Relaxed structures: Ir(001) on HfO2(−111) (baddeleyite structure)

The metal film is strained to fit the substrate, and the learned potential PET-MAD placed it. DFT then relaxed the substrate's upper half and the film's two nearest planes, with the rest of the film rigid.

The strained film alone (48 Ir atoms), relaxed in r2SCAN+rVV10:
48
Lattice="-3.4801 6.5133 0 -9.9241 -6.5133 0 0 0 27.2733" pbc="T T F"
Ir -10.29 -3.803 15.705
Ir -7.119 -2.93 15.692
Ir -8.174 -5.247 15.809
Ir -9.224 -1.483 15.803
Ir -4.585 -2.736 15.973
Ir -11.984 -1.352 15.968
Ir -1.218 -0.735 15.98
Ir -3.745 -0.109 15.982
Ir -6.271 0.514 15.981
Ir -8.906 1.131 15.966
Ir -2.906 2.519 15.975
Ir -5.486 3.144 15.986
Ir -9.523 -6.155 17.803
Ir -8.71 -3.364 17.79
Ir -2.877 -1.745 17.806
Ir -5.398 -1.142 17.829
Ir -7.892 -0.578 17.807
Ir -10.448 -0.112 17.777
Ir -2.093 0.922 17.829
Ir -4.616 1.525 17.807
Ir -7.147 2.073 17.82
Ir -3.826 4.222 17.823
Ir -6.143 -3.797 17.898
Ir -11.277 -2.936 17.902
Ir -7.838 -4.995 19.752
Ir -10.362 -4.452 19.752
Ir -4.53 -2.824 19.752
Ir -7.054 -2.281 19.752
Ir -9.578 -1.738 19.752
Ir -12.102 -1.195 19.752
Ir -1.222 -0.652 19.752
Ir -3.746 -0.11 19.752
Ir -6.27 0.433 19.752
Ir -8.794 0.976 19.752
Ir -2.962 2.604 19.752
Ir -5.486 3.147 19.752
Ir -9.492 -6.08 21.669
Ir -6.184 -3.909 21.669
Ir -8.708 -3.366 21.669
Ir -11.232 -2.824 21.669
Ir -2.876 -1.738 21.669
Ir -5.4 -1.195 21.669
Ir -7.924 -0.652 21.669
Ir -10.448 -0.11 21.669
Ir -2.092 0.976 21.669
Ir -4.616 1.519 21.669
Ir -7.14 2.061 21.669
Ir -3.832 4.232 21.669

The substrate's slab alone (24 Hf and 48 O atoms), relaxed in r2SCAN+rVV10:
72
Lattice="-3.4801 6.5133 0 -9.9241 -6.5133 0 0 0 27.2733" pbc="T T F"
O -8.221 -4.924 5.5
O -4.999 1.59 5.5
O -8.753 2.442 5.941
O -2.051 2.442 5.941
O -6.738 -0.733 6.031
O -3.516 5.781 6.031
Hf -9.978 -5.011 6.378
O -9.831 -2.896 6.381
Hf -6.756 1.502 6.378
O -6.609 3.618 6.381
Hf -11.821 -2.125 6.647
Hf -5.119 -2.125 6.647
O -10.458 -0.54 6.684
O -3.756 -0.539 6.684
Hf -8.52 -1.416 6.925
Hf -10.348 1.513 6.936
Hf -3.646 1.513 6.936
Hf -5.298 5.097 6.925
O -7.07 -2.853 7.434
O -3.848 3.661 7.434
O -8.352 0.548 7.64
O -1.65 0.548 7.64
O -8.807 -5.068 7.983
O -5.585 1.445 7.983
O -11.586 -2.422 8.615
O -4.884 -2.422 8.615
O -8.805 -1.725 8.985
O -5.583 4.788 8.985
O -10.072 1.727 9.221
O -3.37 1.727 9.221
Hf -6.836 -2.6 9.527
Hf -3.614 3.913 9.527
O -6.632 -0.571 9.63
O -3.41 5.942 9.63
Hf -8.576 0.315 9.787
Hf -1.874 0.315 9.787
Hf -8.566 -5.53 9.957
Hf -5.344 0.984 9.957
O -10.512 -4.62 10.105
O -7.29 1.894 10.105
Hf -10.323 -2.583 10.23
Hf -7.101 3.931 10.23
O -10.528 -0.429 10.524
O -3.826 -0.429 10.524
O -8.339 -3.482 10.762
O -5.117 3.032 10.762
O -5.562 -2.775 11.138
O -2.34 3.739 11.138
O -8.329 -0.135 11.766
O -1.627 -0.135 11.766
O -8.781 -5.76 12.1
O -5.559 0.753 12.1
O -10.073 -2.35 12.325
O -6.851 4.163 12.325
Hf -8.617 -3.79 12.815
Hf -10.265 -0.206 12.821
Hf -3.563 -0.206 12.821
Hf -5.395 2.723 12.815
Hf -5.32 -3.08 13.105
O -10.161 1.847 13.067
O -3.459 1.847 13.067
Hf -2.098 3.433 13.105
O -7.309 -2.311 13.366
Hf -7.156 -0.193 13.368
Hf -0.454 -0.193 13.368
O -4.087 4.203 13.366
O -10.399 -4.479 13.71
O -7.176 2.035 13.71
O -11.867 -1.132 13.813
O -5.165 -1.132 13.813
O -8.912 -0.279 14.253
O -2.21 -0.279 14.253

The strained film alone (48 Ir atoms), relaxed in r2SCAN+rVV10:
48
Lattice="-3.4801 6.5133 0 -9.9241 -6.5133 0 0 0 27.2733" pbc="T T F"
Ir -8.579 -5.269 16.491
Ir -5.271 -3.099 16.491
Ir -7.795 -2.556 16.491
Ir -10.319 -2.013 16.491
Ir -1.962 -0.927 16.491
Ir -4.486 -0.385 16.491
Ir -7.011 0.158 16.491
Ir -9.535 0.701 16.491
Ir -1.178 1.787 16.491
Ir -3.702 2.329 16.491
Ir -6.227 2.872 16.491
Ir -2.918 5.043 16.491
Ir -6.923 -4.184 18.331
Ir -9.447 -3.642 18.331
Ir -3.615 -2.013 18.331
Ir -6.139 -1.47 18.331
Ir -8.663 -0.928 18.331
Ir -11.188 -0.385 18.331
Ir -0.307 0.158 18.331
Ir -2.831 0.701 18.331
Ir -5.355 1.243 18.331
Ir -7.879 1.786 18.331
Ir -2.047 3.414 18.331
Ir -4.571 3.957 18.331
Ir -8.577 -5.268 20.272
Ir -5.269 -3.097 20.272
Ir -7.793 -2.555 20.272
Ir -10.317 -2.012 20.272
Ir -1.961 -0.926 20.272
Ir -4.485 -0.383 20.272
Ir -7.009 0.159 20.272
Ir -9.533 0.702 20.272
Ir -1.177 1.788 20.272
Ir -3.701 2.33 20.272
Ir -6.225 2.873 20.272
Ir -2.917 5.044 20.272
Ir -6.923 -4.183 22.189
Ir -9.447 -3.64 22.189
Ir -3.615 -2.012 22.189
Ir -6.139 -1.469 22.189
Ir -8.663 -0.926 22.189
Ir -11.187 -0.384 22.189
Ir -0.307 0.159 22.189
Ir -2.831 0.702 22.189
Ir -5.355 1.245 22.189
Ir -7.879 1.788 22.189
Ir -2.047 3.416 22.189
Ir -4.571 3.959 22.189
